Relaxed structures: C2/m Al2O3(100) on F-43m AlSb(110)

5 cells of Al2O3(100) on 3 of AlSb(110), with [011] along [001]; the film is strained by +1.9% and −2.8% in the plane and +0.7% along its normal. The learned potential PET-MAD placed the film on the substrate, for up to three pairs of terminations. DFT then relaxed up to 6 Å on each side of the interface, with the rest of the substrate held and the rest of the film rigid, and the same atoms of each slab alone.

The strained slab of C2/m Al2O3(100) alone (80 Al and 120 O atoms), relaxed in r2SCAN+rVV10:
200
Lattice="0 6.1652 0 -13.0783 0 0 0 0 34.56" pbc="T T F"
O -10.325 0.147 6.697
O -6.595 1.088 6.724
O -12.941 1.38 6.697
O -9.211 2.321 6.724
O -2.478 2.613 6.697
O -11.827 3.554 6.724
O -5.094 3.846 6.697
O -1.364 4.787 6.724
O -7.71 5.079 6.697
O -3.98 6.02 6.724
Al -8.462 0.614 6.952
Al -11.077 1.847 6.952
Al -0.615 3.08 6.952
Al -3.23 4.313 6.952
Al -5.846 5.546 6.952
Al -0.616 0.01 7.553
Al -3.232 1.243 7.553
Al -5.847 2.476 7.554
Al -8.463 3.709 7.553
Al -11.079 4.942 7.553
O -1.917 0.643 8.574
O -4.533 1.876 8.574
O -7.148 3.109 8.574
O -9.764 4.343 8.574
O -12.38 5.576 8.574
O -8.464 0.585 8.77
O -11.079 1.818 8.769
O -0.617 3.05 8.769
O -3.232 4.284 8.769
O -5.848 5.517 8.769
Al -7.14 0.001 9.743
Al -9.756 1.234 9.743
Al -12.372 2.467 9.743
Al -1.909 3.7 9.743
Al -4.525 4.933 9.743
O -3.789 0.13 10.532
Al -1.967 0.557 10.463
O -6.405 1.363 10.532
Al -4.583 1.79 10.463
O -9.02 2.596 10.532
Al -7.199 3.023 10.463
O -11.636 3.829 10.532
Al -9.815 4.256 10.463
O -1.173 5.062 10.532
Al -12.43 5.489 10.463
O -0.03 1.133 10.658
O -2.645 2.365 10.658
O -5.261 3.599 10.658
O -7.877 4.832 10.658
O -10.492 6.065 10.658
O -1.886 0.699 12.413
O -4.502 1.932 12.413
O -7.117 3.165 12.413
O -9.733 4.398 12.413
O -12.348 5.631 12.413
Al -10.399 0.047 12.586
O -8.574 0.484 12.556
Al -13.015 1.28 12.586
O -11.189 1.717 12.556
Al -2.552 2.513 12.586
O -0.726 2.95 12.556
Al -5.168 3.746 12.586
O -3.342 4.183 12.556
Al -7.783 4.979 12.586
O -5.958 5.416 12.556
Al -5.225 0.61 13.377
Al -7.841 1.843 13.377
Al -10.456 3.076 13.377
Al -13.072 4.309 13.377
Al -2.609 5.542 13.377
O -3.897 0.037 14.366
O -13.071 1.161 14.449
O -6.512 1.27 14.366
O -2.608 2.394 14.449
O -9.128 2.504 14.366
O -5.224 3.627 14.449
O -11.744 3.737 14.366
O -7.839 4.86 14.449
O -1.281 4.97 14.366
O -10.455 6.093 14.449
Al -11.743 0.588 15.438
Al -1.28 1.821 15.438
Al -3.896 3.054 15.438
Al -6.511 4.287 15.438
Al -9.127 5.52 15.438
Al -6.569 1.15 16.229
Al -9.184 2.383 16.229
Al -11.8 3.616 16.229
Al -1.337 4.849 16.229
Al -3.953 6.082 16.229
O -8.393 0.714 16.259
O -11.009 1.947 16.259
O -0.546 3.18 16.259
O -3.162 4.413 16.259
O -5.778 5.646 16.259
O -2.004 0.499 16.403
O -4.619 1.732 16.403
O -7.235 2.965 16.403
O -9.851 4.198 16.403
O -12.466 5.431 16.403
O -3.858 0.062 18.156
O -6.474 1.295 18.156
O -9.089 2.528 18.156
O -11.705 3.761 18.156
O -1.242 4.994 18.156
Al -1.909 0.644 18.33
O -0.083 1.08 18.3
Al -4.524 1.877 18.33
O -2.699 2.313 18.3
Al -7.14 3.11 18.33
O -5.315 3.546 18.3
Al -9.756 4.343 18.33
O -7.93 4.779 18.3
Al -12.371 5.576 18.33
O -10.546 6.012 18.3
Al -9.813 1.207 19.121
Al -12.429 2.44 19.121
Al -1.966 3.673 19.121
Al -4.582 4.906 19.121
Al -7.197 6.139 19.121
O -8.485 0.634 20.11
O -11.101 1.867 20.11
O -0.638 3.1 20.11
O -3.253 4.333 20.11
O -5.869 5.566 20.11
O -1.965 0.525 20.193
O -4.58 1.758 20.193
O -7.196 2.991 20.193
O -9.812 4.224 20.193
O -12.427 5.457 20.193
Al -3.252 1.184 21.182
Al -5.868 2.417 21.182
Al -8.484 3.65 21.182
Al -11.1 4.883 21.182
Al -0.637 6.116 21.182
O -10.366 0.077 22.003
Al -8.541 0.513 21.973
O -12.982 1.311 22.003
Al -11.157 1.746 21.973
O -2.519 2.544 22.003
Al -0.694 2.979 21.973
O -5.135 3.777 22.003
Al -3.31 4.212 21.973
O -7.75 5.01 22.003
Al -5.925 5.445 21.973
O -6.592 1.096 22.146
O -9.207 2.329 22.146
O -11.823 3.562 22.146
O -1.36 4.795 22.146
O -3.976 6.028 22.146
O -8.449 0.659 23.893
O -11.065 1.892 23.893
O -0.602 3.125 23.893
O -3.218 4.358 23.893
O -5.833 5.591 23.893
O -2.073 0.43 24.013
O -4.689 1.663 24.013
O -7.305 2.896 24.013
O -9.921 4.129 24.013
O -12.536 5.362 24.013
Al -3.893 0.002 24.095
Al -6.509 1.235 24.095
Al -9.125 2.468 24.095
Al -11.74 3.701 24.095
Al -1.278 4.934 24.095
Al -11.8 0.559 24.808
Al -1.337 1.792 24.808
Al -3.953 3.025 24.808
Al -6.568 4.258 24.808
Al -9.184 5.491 24.808
O -0.014 1.208 25.782
O -2.629 2.441 25.782
O -5.245 3.674 25.782
O -7.861 4.907 25.782
O -10.476 6.14 25.782
O -6.56 1.147 25.981
O -9.175 2.38 25.981
O -11.791 3.613 25.981
O -1.328 4.846 25.981
O -3.944 6.079 25.981
Al -5.245 0.546 27.004
Al -7.861 1.779 27.004
Al -10.476 3.012 27.004
Al -0.014 4.245 27.004
Al -2.629 5.478 27.004
Al -0.015 1.176 27.601
Al -2.631 2.409 27.601
Al -5.247 3.642 27.601
Al -7.862 4.875 27.601
Al -10.478 6.108 27.601
O -1.877 0.703 27.833
O -4.493 1.936 27.833
O -7.109 3.169 27.833
O -9.724 4.402 27.833
O -12.34 5.635 27.833
O -8.619 0.409 27.861
O -11.235 1.642 27.861
O -0.772 2.875 27.861
O -3.388 4.108 27.861
O -6.003 5.341 27.861
